Relaxed structures: Pm-3n Mo3Ge(100) on R-3c ScBO3(10-14)

3 cells of Mo3Ge(100) on 2 of ScBO3(10-14), with [010] along [1-210]; the film is strained by +1.3% and −3.4% in the plane and +0.7% along its normal. The learned potential PET-MAD placed the film on the substrate, for up to three pairs of terminations. DFT then relaxed up to 6 Å on each side of the interface, with the rest of the substrate held and the rest of the film rigid, and the same atoms of each slab alone.

The interface (28 B, 15 Ge, 45 Mo, 84 O and 28 Sc atoms), relaxed in r2SCAN+rVV10:
200
Lattice="4.7643 0 0 0 14.9823 0 0 0 44.8" pbc="T T F"
O 3.188 1.545 6.847
O 1.574 5.293 6.845
O 3.188 9.036 6.847
O 1.574 12.784 6.845
O 1.028 2.392 7.487
B 2.42 2.403 7.549
B 2.342 6.149 7.549
O 3.733 6.137 7.486
O 1.028 9.883 7.487
B 2.42 9.894 7.549
B 2.342 13.64 7.549
O 3.733 13.628 7.486
Sc 4.68 0.556 7.692
Sc 0.082 4.303 7.69
Sc 4.68 8.047 7.692
Sc 0.082 11.794 7.69
O 3.041 3.332 8.403
O 1.72 7.076 8.404
O 3.041 10.823 8.403
O 1.72 14.567 8.404
O 4.08 0.821 9.623
O 0.682 4.567 9.622
O 4.08 8.312 9.623
O 0.682 12.058 9.622
B 0.011 1.711 10.418
O 1.382 1.714 10.396
Sc 2.408 3.569 10.382
O 3.379 5.46 10.395
B 4.75 5.457 10.418
Sc 2.353 7.315 10.382
B 0.011 9.202 10.418
O 1.382 9.205 10.396
Sc 2.408 11.06 10.382
B 4.75 12.948 10.418
O 3.379 12.951 10.395
Sc 2.353 14.806 10.382
O 4.08 2.585 11.214
O 0.68 6.331 11.213
O 4.08 10.076 11.214
O 0.68 13.822 11.213
O 3.072 0.112 12.383
O 1.692 3.858 12.383
O 3.072 7.603 12.383
O 1.692 11.349 12.383
O 1.003 0.989 13.194
B 2.382 0.989 13.194
Sc 0 2.862 13.194
B 2.382 4.735 13.194
O 3.761 4.735 13.194
Sc 0 6.608 13.194
O 1.003 8.481 13.194
B 2.382 8.481 13.194
Sc 0 10.353 13.194
B 2.382 12.226 13.194
O 3.761 12.226 13.194
Sc 0 14.099 13.194
O 3.072 1.867 14.005
O 1.692 5.612 14.005
O 3.072 9.358 14.005
O 1.692 13.103 14.005
O 0.69 3.142 15.184
O 4.075 6.888 15.184
O 0.69 10.633 15.184
O 4.075 14.379 15.184
B 0 0.274 15.995
O 1.379 0.274 15.995
Sc 2.382 2.147 15.995
B 0 4.019 15.995
O 3.385 4.019 15.995
Sc 2.382 5.892 15.995
B 0 7.765 15.995
O 1.379 7.765 15.995
Sc 2.382 9.638 15.995
B 0 11.511 15.995
O 3.385 11.511 15.995
Sc 2.382 13.383 15.995
O 4.075 1.151 16.805
O 0.69 4.897 16.805
O 4.075 8.642 16.805
O 0.69 12.388 16.805
O 1.692 2.427 17.984
O 3.072 6.172 17.984
O 1.692 9.918 17.984
O 3.072 13.663 17.984
Sc 0 1.431 18.795
B 2.382 3.304 18.795
O 3.761 3.304 18.795
Sc 0 5.177 18.795
O 1.003 7.049 18.795
B 2.382 7.049 18.795
Sc 0 8.922 18.795
B 2.382 10.795 18.795
O 3.761 10.795 18.795
Sc 0 12.668 18.795
O 1.003 14.541 18.795
B 2.382 14.541 18.795
O 3.072 0.435 19.606
O 1.692 4.181 19.606
O 3.072 7.927 19.606
O 1.692 11.672 19.606
O 0.704 1.713 20.779
O 4.086 5.452 20.782
O 0.696 9.214 20.781
O 4.083 12.956 20.796
Sc 2.399 0.707 21.605
B 0.003 2.58 21.582
O 3.392 2.587 21.563
Sc 2.388 4.447 21.566
B 0.013 6.335 21.581
O 1.391 6.339 21.583
Sc 2.378 8.226 21.594
O 3.387 10.082 21.571
B 4.763 10.084 21.594
Sc 2.386 11.952 21.582
B 0.016 13.832 21.607
O 1.396 13.834 21.57
O 0.683 3.466 22.397
O 4.079 7.219 22.378
O 0.684 10.954 22.414
O 4.099 14.709 22.423
O 1.663 1.078 23.569
O 3.044 4.652 23.567
O 1.68 8.561 23.582
O 3.059 12.159 23.577
O 0.958 13.117 24.201
O 3.796 1.879 24.31
O 0.949 5.597 24.274
B 2.333 5.581 24.297
Sc 4.749 7.506 24.346
O 3.791 9.394 24.349
B 2.337 13.105 24.267
B 2.425 1.886 24.374
Sc 0.024 3.74 24.352
B 2.414 9.383 24.415
Sc 0.044 11.236 24.402
Sc 0.007 0.018 24.461
O 3.002 6.546 24.985
O 2.978 14.091 24.967
O 1.788 2.77 25.247
O 1.753 10.245 25.284
Mo 2.335 14.077 27.041
Mo 2.349 6.449 27.061
Ge 4.686 12.686 27.104
Mo 2.132 1.514 27.198
Ge 4.515 2.759 27.228
Mo 2.206 4.021 27.195
Ge 4.705 7.783 27.153
Mo 2.271 11.482 27.23
Mo 2.261 9.015 27.276
Mo 4.628 0.222 28.071
Mo 4.64 5.275 28.124
Mo 4.624 10.227 28.22
Mo 3.455 12.744 29.544
Ge 2.247 0.231 29.56
Mo 1.036 2.755 29.58
Mo 3.412 2.755 29.587
Ge 2.25 5.282 29.562
Mo 1.076 7.751 29.565
Mo 3.446 7.75 29.561
Ge 2.246 10.257 29.588
Mo 1.077 12.745 29.55
Mo 4.627 0.269 30.69
Mo 4.629 5.245 30.698
Mo 4.633 10.256 30.722
Mo 2.245 1.514 32.023
Ge 4.628 2.76 32.024
Mo 2.247 4.006 32.024
Mo 2.245 6.508 32.023
Ge 4.628 7.754 32.024
Mo 2.247 9.001 32.024
Mo 2.245 11.502 32.023
Ge 4.628 12.748 32.024
Mo 2.247 13.995 32.024
Mo 4.63 0.262 33.225
Mo 4.63 5.256 33.225
Mo 4.63 10.25 33.225
Ge 2.248 0.265 34.44
Ge 2.248 5.259 34.44
Ge 2.248 10.253 34.44
Mo 1.035 2.761 34.533
Mo 3.456 2.761 34.536
Mo 1.035 7.755 34.533
Mo 3.456 7.755 34.536
Mo 1.035 12.749 34.533
Mo 3.456 12.749 34.536
Mo 4.629 0.263 35.699
Mo 4.629 5.257 35.699
Mo 4.629 10.252 35.699
Mo 2.243 1.516 36.847
Mo 2.244 4.008 36.844
Mo 2.243 6.51 36.847
Mo 2.244 9.002 36.844
Mo 2.243 11.504 36.847
Mo 2.244 13.996 36.844
Ge 4.624 2.764 37.327
Ge 4.624 7.758 37.327
Ge 4.624 12.752 37.327
Mo 4.627 0.265 38.001
Mo 4.627 5.259 38.001
Mo 4.627 10.253 38.001

The strained slab of Pm-3n Mo3Ge(100) alone (15 Ge and 45 Mo atoms), relaxed in r2SCAN+rVV10:
60
Lattice="4.7643 0 0 0 14.9823 0 0 0 24" pbc="T T F"
Ge 4.613 2.816 6.427
Ge 4.613 7.809 6.427
Ge 4.613 12.803 6.427
Mo 2.231 1.564 6.716
Mo 2.231 4.066 6.713
Mo 2.23 6.558 6.714
Mo 2.231 9.06 6.715
Mo 2.231 11.552 6.715
Mo 2.232 14.054 6.715
Mo 4.614 0.318 7.57
Mo 4.613 5.312 7.571
Mo 4.613 10.306 7.57
Ge 2.231 0.318 9.042
Mo 1.03 2.819 9.003
Mo 3.432 2.81 9.003
Ge 2.231 5.312 9.041
Mo 1.029 7.81 9.003
Mo 3.432 7.809 9.003
Ge 2.231 10.306 9.042
Mo 1.03 12.803 9.003
Mo 3.432 12.804 9.003
Mo 4.614 0.318 10.158
Mo 4.613 5.312 10.159
Mo 4.613 10.306 10.159
Mo 2.23 1.569 11.472
Ge 4.613 2.815 11.473
Mo 2.232 4.061 11.473
Mo 2.23 6.563 11.472
Ge 4.613 7.809 11.473
Mo 2.232 9.056 11.473
Mo 2.23 11.557 11.472
Ge 4.613 12.803 11.473
Mo 2.232 14.05 11.473
Mo 4.614 0.317 12.674
Mo 4.614 5.311 12.674
Mo 4.614 10.305 12.674
Ge 2.233 0.32 13.889
Ge 2.233 5.314 13.889
Ge 2.233 10.308 13.889
Mo 1.02 2.816 13.982
Mo 3.441 2.816 13.985
Mo 1.02 7.81 13.982
Mo 3.441 7.81 13.985
Mo 1.02 12.804 13.982
Mo 3.441 12.804 13.985
Mo 4.613 0.318 15.148
Mo 4.613 5.312 15.148
Mo 4.613 10.306 15.148
Mo 2.228 1.57 16.296
Mo 2.229 4.062 16.293
Mo 2.228 6.564 16.296
Mo 2.229 9.057 16.293
Mo 2.228 11.559 16.296
Mo 2.229 14.051 16.293
Ge 4.609 2.819 16.777
Ge 4.609 7.813 16.777
Ge 4.609 12.807 16.777
Mo 4.611 0.32 17.45
Mo 4.611 5.314 17.45
Mo 4.611 10.308 17.45

The interface (28 B, 15 Ge, 45 Mo, 84 O and 28 Sc atoms), relaxed in r2SCAN+rVV10:
200
Lattice="4.7643 0 0 0 14.9823 0 0 0 44.8" pbc="T T F"
O 3.188 1.545 6.953
O 1.574 5.293 6.951
O 3.188 9.036 6.953
O 1.574 12.784 6.951
O 1.028 2.392 7.593
O 3.733 6.137 7.592
O 1.028 9.883 7.593
O 3.733 13.628 7.592
B 2.42 2.403 7.655
B 2.342 6.149 7.655
B 2.42 9.894 7.655
B 2.342 13.64 7.655
Sc 4.68 0.556 7.798
Sc 0.082 4.303 7.796
Sc 4.68 8.047 7.798
Sc 0.082 11.794 7.796
O 3.041 3.332 8.509
O 1.72 7.076 8.51
O 3.041 10.823 8.509
O 1.72 14.567 8.51
O 4.08 0.821 9.729
O 0.682 4.567 9.728
O 4.08 8.312 9.729
O 0.682 12.058 9.728
B 0.011 1.711 10.524
O 1.382 1.714 10.502
Sc 2.408 3.569 10.488
O 3.379 5.46 10.501
B 4.75 5.457 10.524
Sc 2.353 7.315 10.488
B 0.011 9.202 10.524
O 1.382 9.205 10.502
Sc 2.408 11.06 10.488
B 4.75 12.948 10.524
O 3.379 12.951 10.501
Sc 2.353 14.806 10.488
O 4.08 2.585 11.32
O 0.68 6.331 11.319
O 4.08 10.076 11.32
O 0.68 13.822 11.319
O 3.072 0.112 12.489
O 1.692 3.858 12.489
O 3.072 7.603 12.489
O 1.692 11.349 12.489
O 1.003 0.989 13.3
B 2.382 0.989 13.3
Sc 0 2.862 13.3
B 2.382 4.735 13.3
O 3.761 4.735 13.3
Sc 0 6.608 13.3
O 1.003 8.481 13.3
B 2.382 8.481 13.3
Sc 0 10.353 13.3
B 2.382 12.226 13.3
O 3.761 12.226 13.3
Sc 0 14.099 13.3
O 3.072 1.867 14.111
O 1.692 5.612 14.111
O 3.072 9.358 14.111
O 1.692 13.103 14.111
O 0.69 3.142 15.29
O 4.075 6.888 15.29
O 0.69 10.633 15.29
O 4.075 14.379 15.29
B 0 0.274 16.101
O 1.379 0.274 16.101
Sc 2.382 2.147 16.101
B 0 4.019 16.101
O 3.385 4.019 16.101
Sc 2.382 5.892 16.101
B 0 7.765 16.101
O 1.379 7.765 16.101
Sc 2.382 9.638 16.101
B 0 11.511 16.101
O 3.385 11.511 16.101
Sc 2.382 13.383 16.101
O 4.075 1.151 16.911
O 0.69 4.897 16.911
O 4.075 8.642 16.911
O 0.69 12.388 16.911
O 1.692 2.427 18.09
O 3.072 6.172 18.09
O 1.692 9.918 18.09
O 3.072 13.663 18.09
Sc 0 1.431 18.901
B 2.382 3.304 18.901
O 3.761 3.304 18.901
Sc 0 5.177 18.901
O 1.003 7.049 18.901
B 2.382 7.049 18.901
Sc 0 8.922 18.901
B 2.382 10.795 18.901
O 3.761 10.795 18.901
Sc 0 12.668 18.901
O 1.003 14.541 18.901
B 2.382 14.541 18.901
O 3.072 0.435 19.712
O 1.692 4.181 19.712
O 3.072 7.927 19.712
O 1.692 11.672 19.712
O 0.695 1.708 20.89
O 4.036 5.51 20.882
O 0.685 9.22 20.906
O 4.064 12.945 20.913
Sc 2.392 8.136 21.648
Sc 2.397 0.668 21.702
O 3.375 2.574 21.691
B 4.753 2.585 21.683
Sc 2.381 4.457 21.669
O 1.361 6.298 21.679
B 4.752 6.342 21.729
Sc 2.343 11.877 21.699
B 4.763 13.806 21.741
O 3.362 10.019 21.753
B 4.748 10.065 21.758
O 1.384 13.78 21.752
O 0.66 3.504 22.469
O 4.101 14.708 22.542
O 4.097 7.21 22.576
O 0.637 10.95 22.576
O 3.093 4.846 23.611
O 1.702 8.264 23.582
O 1.716 1.03 23.669
O 2.986 12.117 23.685
B 2.246 9.246 24.331
B 2.393 1.961 24.424
Sc 4.736 3.829 24.418
B 2.393 13.095 24.423
O 3.769 1.968 24.459
B 2.443 5.659 24.513
Sc 0.033 0.168 24.584
O 1.069 5.653 24.588
Sc 0.007 7.514 24.63
O 3.581 9.34 24.674
Sc 4.652 11.35 24.722
O 1.038 13.184 24.669
O 1.388 10.064 25.021
O 1.692 2.945 25.061
O 3.195 14.012 25.052
O 3.212 6.418 25.379
Mo 2.177 4.104 26.801
Mo 2.417 9.564 26.776
Mo 2.148 14.127 26.866
Mo 3.354 6.603 27.637
Ge 4.559 4.095 27.758
Ge 4.697 9.075 27.9
Ge 4.561 14.059 27.928
Mo 0.984 1.528 28.007
Mo 3.413 1.559 28.023
Mo 3.45 11.577 28.026
Mo 0.934 6.606 28.12
Mo 1.048 11.649 28.078
Mo 2.203 4.109 29.193
Mo 2.249 9.103 29.2
Mo 2.203 14.095 29.286
Mo 4.594 2.882 30.416
Mo 4.607 5.345 30.418
Ge 2.259 6.602 30.413
Mo 4.616 7.873 30.447
Mo 4.596 0.369 30.462
Ge 2.209 1.627 30.454
Mo 4.616 10.357 30.461
Ge 2.235 11.59 30.48
Mo 4.603 12.87 30.485
Mo 2.214 4.115 31.697
Mo 2.227 9.08 31.699
Mo 2.22 14.108 31.737
Mo 1.027 1.614 32.934
Mo 3.409 1.614 32.934
Ge 4.599 4.111 32.934
Mo 1.027 6.608 32.934
Mo 3.409 6.608 32.934
Ge 4.599 9.105 32.934
Mo 1.027 11.602 32.934
Mo 3.409 11.602 32.934
Ge 4.599 14.099 32.934
Mo 2.22 4.109 34.2
Mo 2.22 9.103 34.2
Mo 2.22 14.097 34.2
Ge 2.214 1.617 35.344
Ge 2.214 6.611 35.344
Ge 2.214 11.605 35.344
Mo 4.59 0.359 35.388
Mo 4.597 2.865 35.385
Mo 4.59 5.353 35.388
Mo 4.597 7.859 35.385
Mo 4.59 10.347 35.388
Mo 4.597 12.853 35.385
Mo 2.215 4.108 36.725
Mo 2.215 9.102 36.725
Mo 2.215 14.096 36.725
Mo 1.03 1.608 37.644
Mo 3.404 1.61 37.643
Mo 1.03 6.602 37.644
Mo 3.404 6.604 37.643
Mo 1.03 11.596 37.644
Mo 3.404 11.598 37.643
Ge 4.599 4.11 37.908
Ge 4.599 9.104 37.908
Ge 4.599 14.098 37.908

The strained slab of Pm-3n Mo3Ge(100) alone (15 Ge and 45 Mo atoms), relaxed in r2SCAN+rVV10:
60
Lattice="4.7643 0 0 0 14.9823 0 0 0 25.6" pbc="T T F"
Mo 2.166 4.051 7.297
Mo 2.166 9.037 7.297
Mo 2.166 14.029 7.297
Ge 4.549 4.113 8.206
Ge 4.549 9.108 8.206
Ge 4.549 14.102 8.206
Mo 0.961 1.608 8.421
Mo 3.371 1.608 8.421
Mo 0.961 6.602 8.421
Mo 3.371 6.602 8.421
Mo 0.961 11.596 8.421
Mo 3.371 11.596 8.421
Mo 2.166 4.099 9.621
Mo 2.166 9.093 9.621
Mo 2.166 14.088 9.621
Mo 4.548 0.339 10.835
Mo 4.548 2.861 10.835
Mo 4.548 5.333 10.836
Mo 4.548 7.855 10.835
Mo 4.548 10.327 10.836
Mo 4.548 12.849 10.835
Ge 2.166 1.603 10.857
Ge 2.166 6.597 10.858
Ge 2.166 11.591 10.858
Mo 2.166 4.099 12.122
Mo 2.166 9.094 12.122
Mo 2.166 14.088 12.122
Mo 0.975 1.6 13.332
Mo 3.357 1.6 13.332
Ge 4.548 4.097 13.333
Mo 0.975 6.594 13.332
Mo 3.357 6.594 13.332
Ge 4.548 9.091 13.333
Mo 0.975 11.588 13.332
Mo 3.357 11.588 13.332
Ge 4.548 14.085 13.333
Mo 2.168 4.095 14.598
Mo 2.168 9.089 14.598
Mo 2.168 14.083 14.598
Ge 2.162 1.603 15.742
Ge 2.162 6.597 15.742
Ge 2.162 11.591 15.742
Mo 4.539 0.345 15.786
Mo 4.545 2.851 15.784
Mo 4.539 5.339 15.786
Mo 4.545 7.845 15.784
Mo 4.539 10.334 15.786
Mo 4.545 12.839 15.784
Mo 2.163 4.094 17.123
Mo 2.163 9.088 17.123
Mo 2.163 14.082 17.123
Mo 0.979 1.594 18.043
Mo 3.352 1.596 18.041
Mo 0.979 6.588 18.043
Mo 3.352 6.59 18.041
Mo 0.979 11.582 18.043
Mo 3.352 11.585 18.041
Ge 4.547 4.096 18.306
Ge 4.547 9.09 18.306
Ge 4.547 14.085 18.306
